Relaxed crystal structures

Al2GeO5 (C2/c), relaxed in HSEsol:
{"group": "C2/c", "cell": {"a": 9.433, "b": 4.796, "c": 6.719, "beta": 111.7}, "sites": [["Ge", "4a", 0, 0, 0], ["Al", "8f", 0.1316, 0.4893, 0.2217], ["O", "8f", 0.9177, 0.338, 0.0515], ["O", "8f", 0.1868, 0.1508, 0.1533], ["O", "4e", 0, 0.8004, 0.25]]}

Al2GeO5 (Cc), relaxed in HSE06:
{"group": "Cc", "cell": {"a": 9.491, "b": 4.803, "c": 6.758, "beta": 111.16}, "sites": [["Al", "4a", 0, 0.006, 0], ["Ge", "4a", 0.1327, 0.4975, 0.22], ["Al", "4a", 0.8685, 0.4972, 0.2785], ["O", "4a", 0.9198, 0.3424, 0.0549], ["O", "4a", 0.087, 0.3355, 0.4487], ["O", "4a", 0.1883, 0.1589, 0.1546], ["O", "4a", 0.8134, 0.1534, 0.345], ["O", "4a", 0.0034, 0.7956, 0.2489]]}
